Relaxed surfaces of Ba3TeO6 (R-3)

Miller indices refer to the conventional cell with roughly a = 6.3 Å, c = 14.8 Å. A slab's termination, or an adsorbate's site, needn't be the most stable one. Unless it was free, the lattice is the bulk crystal's, which may come from another functional.

A (01-12) slab (9 Ba, 18 O and 3 Te atoms), relaxed in r2SCAN with the first 10 atoms held:
30
Lattice="6.1394 0 0 0 6.3216 0 0 0 27.5124" pbc="T T F"
O 0.18 0.472 12.302
Ba 3.423 0 12.565
Ba 0.202 3.161 12.677
O 3.444 2.689 12.939
O 4.549 4.705 14.433
O 1.844 4.234 14.553
Ba 0.37 0 14.822
Te 3.44 3.161 14.822
O 5.035 2.088 15.09
O 2.33 1.616 15.21
O 2.733 3.841 7.976
Ba 0.347 3.461 8.333
Ba 3.034 6.243 8.351
O 0.276 6.077 8.489
O 1.207 1.732 10.145
O 4.659 1.029 10.202
Te 0.195 0.094 10.398
Ba 3.316 3.183 10.373
O 1.842 5.387 10.628
O 5.334 4.763 10.67
O 3.424 3.598 16.756
Ba 0.55 3.128 16.986
Ba 3.479 0.028 17.086
O 0.024 5.769 17.21
O 1.718 1.348 18.814
O 5.228 1.405 18.791
Te 0.379 6.308 18.964
O 1.792 5.037 19.065
Ba 3.567 3.274 19.48
O 5.325 5.235 19.904

A (11-20) slab (12 Ba, 24 O and 4 Te atoms), relaxed in r2SCAN with the first 16 atoms held:
40
Lattice="6.1394 0 0 -0.3698 8.8044 0 0 0 28.5147" pbc="T T F"
O 2.695 6.922 12.205
Te 3.07 0 12.677
Ba 5.971 2.145 12.677
Ba 2.885 4.402 12.677
Ba -0.202 6.659 12.677
O 3.074 1.883 13.149
O 4.295 8.536 13.75
O 1.591 8.416 14.222
O 0.924 4.791 14.293
O 4.359 4.671 14.765
O 5.95 2.519 15.366
Ba 0 0 15.838
Ba 3.053 2.257 15.838
Te -0.185 4.402 15.838
Ba 2.716 6.547 15.838
O -0.18 6.285 16.31
O 2.527 0.048 8.49
O 4.526 4.56 8.603
Ba 0.223 0.054 9.191
Ba 3.162 2.144 9.51
O 6.021 2.556 9.606
Ba 2.928 6.786 9.555
Te -0.185 4.454 9.774
O -0.07 6.369 9.864
O 1.678 4.408 10.124
O 4.267 0.359 11.177
O 5.175 4.355 11.477
O 1.484 0.276 11.587
O 1.401 4.126 16.928
O 3.85 0.048 17.038
O 4.757 4.044 17.337
O 0.837 8.799 18.391
O 2.585 6.837 18.65
Te 2.7 8.753 18.741
O 3.003 1.846 18.909
Ba 5.863 2.258 19.004
Ba 5.726 6.421 18.96
Ba 2.662 4.348 19.324
O 4.129 8.647 19.912
O 0.357 4.354 20.025

A (10-11) slab (18 Ba, 36 O and 6 Te atoms), relaxed in r2SCAN with the first 22 atoms held:
60
Lattice="6.3216 0 0 0 10.5264 0 0 0 31.2051" pbc="T T F"
Ba 0 3.365 13.035
Ba 3.161 8.628 13.035
O 4.234 4.398 14.121
O 1.073 9.661 14.121
Ba 3.161 1.663 14.351
Ba 0 6.926 14.351
O 5.85 1.362 14.574
O 2.689 6.625 14.574
O 1.616 4.115 14.888
O 4.777 9.378 14.888
Te 3.161 5.048 15.603
Te 0 10.311 15.603
O 1.545 0.717 16.317
O 4.705 5.98 16.317
O 3.633 3.47 16.631
O 0.472 8.733 16.631
Ba 0 3.169 16.854
Ba 3.161 8.432 16.854
O 5.249 0.434 17.084
O 2.088 5.697 17.084
Ba 3.161 1.467 18.17
Ba 0 6.73 18.17
Ba 0.024 10.464 7.969
O 4.565 1.165 8.964
O 1.403 6.337 9.236
Ba 6.32 3.722 9.33
O 1.859 0.435 9.443
O 5.957 8.562 9.354
O 2.57 3.145 9.468
O 4.934 5.982 9.529
Ba 3.234 8.371 9.498
Te 3.204 1.575 10.346
Te 0.032 6.936 10.416
O 4.6 2.625 11.238
O 3.754 10.509 11.314
Ba 3.173 5.012 11.388
O 1.381 7.946 11.388
O 0.383 5.359 11.527
O 5.03 7.547 11.712
Ba 0.069 10.365 11.702
O 1.937 1.962 11.809
O 1.224 2.869 19.396
Ba 3.092 4.993 19.503
O 4.453 7.812 19.493
O 2.778 9.999 19.679
O 1.779 7.412 19.818
Ba 6.309 10.346 19.817
O 5.728 4.849 19.892
O 4.882 2.207 19.967
Te 3.129 8.422 20.789
Te 6.278 3.257 20.859
O 0.591 1.687 21.737
Ba 6.248 6.987 21.707
O 4.548 9.376 21.676
O 1.302 4.397 21.762
Ba 3.163 1.11 21.875
O 3.526 6.796 21.851
O 1.757 9.021 21.969
O 4.917 3.667 22.241
Ba 3.137 4.895 23.236

A (10-14) slab (12 Ba, 24 O and 4 Te atoms), relaxed in r2SCAN with the first 16 atoms held:
40
Lattice="6.3216 0 0 0 8.8122 0 0 0 27.9701" pbc="T T F"
Ba 0 6.17 12.373
O 3.633 6.545 12.368
O 2.689 1.494 12.535
Ba 0 1.869 12.53
Ba 3.161 4.02 12.452
Te 3.161 8.426 12.452
O 4.705 8.767 13.576
O 1.073 4.226 13.936
O 2.088 8.09 14.034
O 4.777 3.549 14.394
Ba 3.161 1.635 15.44
O 0.472 2.01 15.435
Te 0 3.891 15.519
Ba 0 8.297 15.519
O 5.85 5.772 15.602
Ba 3.161 6.147 15.597
O 2.516 8.518 8.326
O 4.849 3.866 8.381
Ba 0.211 8.475 8.996
Ba 3.187 1.79 9.377
O 0.324 2.171 9.536
O 6.113 5.96 9.535
Ba 3.307 6.508 9.457
Te 6.26 4.045 9.561
O 1.771 4.292 10.053
O 4.324 8.739 10.912
O 5.411 3.941 11.227
O 1.612 8.089 11.32
O 1.549 4.227 16.65
O 4.071 8.376 16.743
O 5.158 3.577 17.058
O 1.39 8.024 17.917
O 2.837 1.333 18.434
O 3.37 6.356 18.435
Te 3.222 8.271 18.409
Ba 6.175 5.808 18.513
Ba 6.296 1.714 18.593
Ba 2.95 3.841 18.974
O 0.645 3.799 19.644
O 4.633 8.45 19.589

A (0001) slab (18 Ba, 36 O and 6 Te atoms), relaxed in r2SCAN with the first 22 atoms held:
60
Lattice="6.3216 0 0 0 10.9493 0 0 0 30.6101" pbc="T T F"
Ba 0 3.65 12.837
Ba 3.161 9.124 12.837
Ba 3.161 1.825 13.977
Ba 0 7.3 13.977
O 5.85 1.511 14.182
O 2.088 4.31 14.182
O 4.705 5.128 14.182
O 2.689 6.986 14.182
O 5.249 9.785 14.182
O 1.545 10.602 14.182
Te 0 0 15.305
Te 3.161 5.475 15.305
O 4.777 0.347 16.428
O 1.073 1.164 16.428
O 3.633 3.963 16.428
O 1.616 5.822 16.428
O 4.234 6.639 16.428
O 0.472 9.438 16.428
Ba 0 3.65 16.634
Ba 3.161 9.124 16.634
Ba 3.161 1.825 17.773
Ba 0 7.3 17.773
Ba 0.476 0.283 8.239
O 2.103 2.388 8.847
O 4.791 1.303 9.208
Ba 3.314 8.479 9.197
O 6.177 8.928 9.214
Ba 6.206 3.971 9.275
O 5.027 6.357 9.252
O 1.533 6.588 9.306
O 2.342 10.864 9.846
Te 3.175 1.659 10.289
Te 0.037 7.294 10.276
O 4.099 3.308 10.845
O 0.19 5.704 11.442
O 4.865 7.913 11.417
O 1.67 2.131 11.489
O 1.259 8.195 11.488
Ba 3.13 5.579 11.565
O 3.964 0.708 11.788
Ba 0.075 10.821 11.758
O 2.358 10.241 18.822
Ba 6.247 0.129 18.852
Ba 3.191 5.371 19.045
O 5.063 2.755 19.122
O 4.651 8.818 19.121
O 1.456 3.036 19.193
O 6.132 5.245 19.168
O 2.223 7.642 19.765
Te 6.284 3.655 20.334
Te 3.146 9.29 20.321
O 3.98 0.086 20.765
O 4.788 4.361 21.304
Ba 0.116 6.979 21.335
O 0.145 2.021 21.396
Ba 3.008 2.47 21.413
O 1.295 4.592 21.358
O 1.531 9.647 21.402
O 4.219 8.562 21.763
Ba 5.845 10.666 22.371

A (01-12) slab (18 Ba, 36 O and 6 Te atoms), relaxed in r2SCAN with the first 24 atoms held:
60
Lattice="6.3216 0 0 0 12.2788 0 0 0 29.0066" pbc="T T F"
O 4.705 1.591 12.302
O 4.705 7.73 12.302
O 4.234 4.295 12.422
O 4.234 10.434 12.422
Te 3.161 2.7 12.691
Ba 0 5.77 12.691
Te 3.161 8.839 12.691
Ba 0 11.909 12.691
O 2.088 1.105 12.959
O 2.088 7.244 12.959
O 1.616 3.809 13.079
O 1.616 9.948 13.079
O 3.633 2.704 14.574
O 3.633 8.844 14.574
Ba 3.161 5.601 14.836
Ba 3.161 11.741 14.836
Ba 0 2.683 14.948
Ba 0 8.823 14.948
O 5.85 5.58 15.21
O 5.85 11.719 15.21
O 1.545 4.475 16.704
O 1.545 10.615 16.704
O 1.073 1.04 16.824
O 1.073 7.18 16.824
O 1.012 1.254 7.955
O 1.282 10.799 7.991
Ba 3.07 8.957 8.072
Ba 3.127 2.727 8.179
Te 6.202 5.891 8.429
Te 6.314 12.056 8.521
O 1.305 7.287 8.579
O 5.007 10.673 8.69
O 4.832 0.995 8.753
O 4.733 4.505 8.785
O 4.927 7.223 8.901
O 0.56 5.306 10.126
O 0.518 12.077 10.302
Ba 0.029 8.942 10.391
Ba 6.206 2.765 10.483
Ba 3.147 5.975 10.526
Ba 3.191 12.013 10.577
O 2.705 2.647 10.764
O 2.721 8.897 10.779
Ba 3.15 2.563 17.127
Te 6.298 5.574 17.084
Ba 3.194 8.69 17.139
Te 6.304 11.712 17.088
O 5.262 3.956 17.288
O 4.711 0.513 17.382
O 4.731 6.661 17.428
O 5.291 10.094 17.367
O 0.39 5.601 18.974
O 0.414 11.795 18.977
Ba 6.231 2.292 19.124
Ba 0.157 8.376 19.134
Ba 2.974 5.684 19.197
Ba 2.993 11.944 19.18
O 2.553 8.068 19.539
O 2.338 2.173 19.703
O 3.799 2.161 19.796

A (12-32) slab (18 Ba, 36 O and 6 Te atoms), relaxed in r2SCAN:
60
Lattice="8.8122 0 0 -4.0196 9.7287 0 0 0 27.9553" pbc="T T F"
O 2.511 0.395 8.168
Ba 2.266 3.218 8.376
O 0.109 7.877 8.409
O 3.692 5.126 8.855
Ba 8.645 0.093 9
Te -0.009 9.576 9.2
O 0.348 4.808 9.411
O 1.91 9.587 9.44
Ba -1.772 6.403 9.814
Ba 2.179 6.704 9.926
O 3.979 1.586 10.02
O 0.376 2.155 10.123
O -0.79 8.806 10.719
O 7.029 3.763 10.819
Ba 4.546 3.97 10.928
Te 0.103 3.855 11.071
O 4.713 8.98 11.283
O 2 3.917 11.407
O 5.216 6.303 11.896
O -0.124 5.563 11.981
Ba 2.04 1.075 12.085
Ba 6.653 1.1 12.054
O 2.765 7.491 12.521
O -0.139 2.875 12.724
Te 4.637 7.846 12.902
Ba 0.247 7.919 12.899
O -2.323 8.22 13.337
O 4.613 3.152 13.446
Ba 6.684 5 13.93
O 4.137 9.448 13.916
O 4.933 0.461 14.039
Ba 2.386 4.909 14.025
O 4.457 6.757 14.509
O 2.58 1.689 14.618
Ba 0.011 1.99 15.057
Te 4.433 2.063 15.054
O 0.397 7.033 15.232
O 6.305 2.418 15.434
Ba -1.782 8.834 15.87
Ba 2.417 8.809 15.902
O 0.382 4.346 15.974
O 3.854 3.606 16.059
O -1.742 5.992 16.549
O 4.357 0.929 16.672
Te 0.155 6.053 16.884
Ba 4.524 5.939 17.027
O 2.041 6.146 17.136
O 1.048 1.103 17.236
O -0.118 7.754 17.833
O 5.091 8.322 17.936
Ba 6.89 3.205 18.029
Ba 2.03 3.506 18.141
O 7.16 0.322 18.515
O -0.09 5.101 18.544
Te 0.267 0.333 18.755
Ba 4.444 0.087 18.955
O 5.378 4.783 19.101
O 0.148 2.032 19.547
Ba -2.009 6.69 19.58
O -2.253 9.514 19.787

A (20-25) slab (36 Ba, 72 O and 12 Te atoms), relaxed in r2SCAN with the first 46 atoms held:
120
Lattice="12.6432 0 0 -3.1608 13.4439 0 0 0 27.8857" pbc="T T F"
O 4.705 2.312 11.944
O 11.027 2.312 11.944
O 4.777 5.998 11.921
O 11.099 5.998 11.921
Ba 0 10.877 11.932
Ba 6.322 10.877 11.932
O 2.088 1.757 12.544
O 8.41 1.757 12.544
Ba 3.161 8.801 12.499
Ba 9.482 8.801 12.499
O -0.472 8.437 12.59
O 5.85 8.437 12.59
Te 0 6.587 12.938
Te 6.322 6.587 12.938
O 0.472 4.736 13.285
O 6.793 4.736 13.285
O -2.088 11.416 13.331
O 4.234 11.416 13.331
Ba 3.161 4.373 13.376
Ba 9.482 4.373 13.376
Ba 0 2.297 13.943
Ba 6.322 2.297 13.943
O 1.616 10.862 13.931
O 7.938 10.862 13.931
O 1.545 7.176 13.955
O 7.866 7.176 13.955
Ba 3.161 0.221 14.509
Ba 9.482 0.221 14.509
O -1.073 6.621 14.555
O 5.249 6.621 14.555
O 2.689 13.301 14.6
O 9.011 13.301 14.6
Te 3.161 11.451 14.948
Te 9.482 11.451 14.948
O 4.234 2.837 15.341
O 10.555 2.837 15.341
O 3.633 9.601 15.296
O 9.954 9.601 15.296
Ba 0 9.237 15.387
Ba 6.322 9.237 15.387
O 1.616 2.282 15.941
O 7.938 2.282 15.941
Ba 3.161 7.161 15.953
Ba 9.482 7.161 15.953
O -1.616 12.04 15.965
O 4.705 12.04 15.965
O 1.883 9.577 8.029
Ba 6.308 1.053 8.066
O 8.065 10.071 8.064
O 2.572 12.173 8.574
Ba 6.946 12.654 8.599
Ba -0.32 12.773 8.614
O 9.608 12.185 8.732
O -0.697 5.734 8.865
O 5.646 5.81 8.872
Te 3.126 10.379 9.127
Te 9.518 10.325 9.192
O 4.926 10.973 9.154
O 4.347 1.61 9.327
O 10.562 1.602 9.356
Ba 6.385 8.029 9.439
Ba -0.002 7.945 9.457
O -1.24 10.457 9.506
Ba 9.652 5.836 9.62
Ba 3.324 5.984 9.629
O 9.687 8.469 9.579
O 3.76 8.66 9.759
O 7.867 1.169 9.885
O 1.649 1.251 9.877
Ba 0.042 3.899 10.387
O 8.998 3.599 10.648
O 2.789 3.653 10.639
Ba 6.32 4.089 10.566
O 2.364 10.7 10.807
O 8.672 10.727 10.809
Te 3.17 1.791 10.91
Te 9.471 1.756 10.906
O 0.381 13.32 11.247
O 6.726 13.298 11.274
O 1.167 6.572 11.365
O 7.469 6.56 11.362
Ba 9.485 13.306 11.434
Ba 3.098 13.165 11.556
Ba 0.063 4.873 16.329
Ba 6.319 4.732 16.452
O 1.993 11.466 16.52
O 8.335 11.478 16.524
O 2.78 4.718 16.639
O 9.078 4.74 16.611
Te 3.152 2.803 16.975
Te 9.494 2.838 16.98
O 0.797 7.338 17.078
O 7.132 7.311 17.077
O 3.533 0.941 17.246
O 9.967 0.995 17.237
Ba 0.001 0.505 17.32
Ba 6.28 0.695 17.499
O 4.672 3.343 18.009
O 11.098 3.425 18.001
O -0.599 9.378 18.126
O 6.117 9.569 18.307
Ba -0.163 12.054 18.257
Ba 6.152 12.202 18.266
O 4.401 7.581 18.38
Ba 9.419 10.009 18.447
Ba 3.163 10.093 18.428
O 8.403 2.992 18.53
O 1.975 2.984 18.559
O 10.878 7.065 18.732
Te 6.286 7.713 18.693
Te 0.035 7.659 18.759
O -2.485 12.228 19.014
O 3.858 12.304 19.02
O 6.196 5.852 19.154
Ba 3.481 5.264 19.272
Ba 8.858 5.384 19.287
O 0.588 5.864 19.312
Ba 0.014 3.541 19.819
O 7.739 7.967 19.822
O 1.278 8.461 19.857
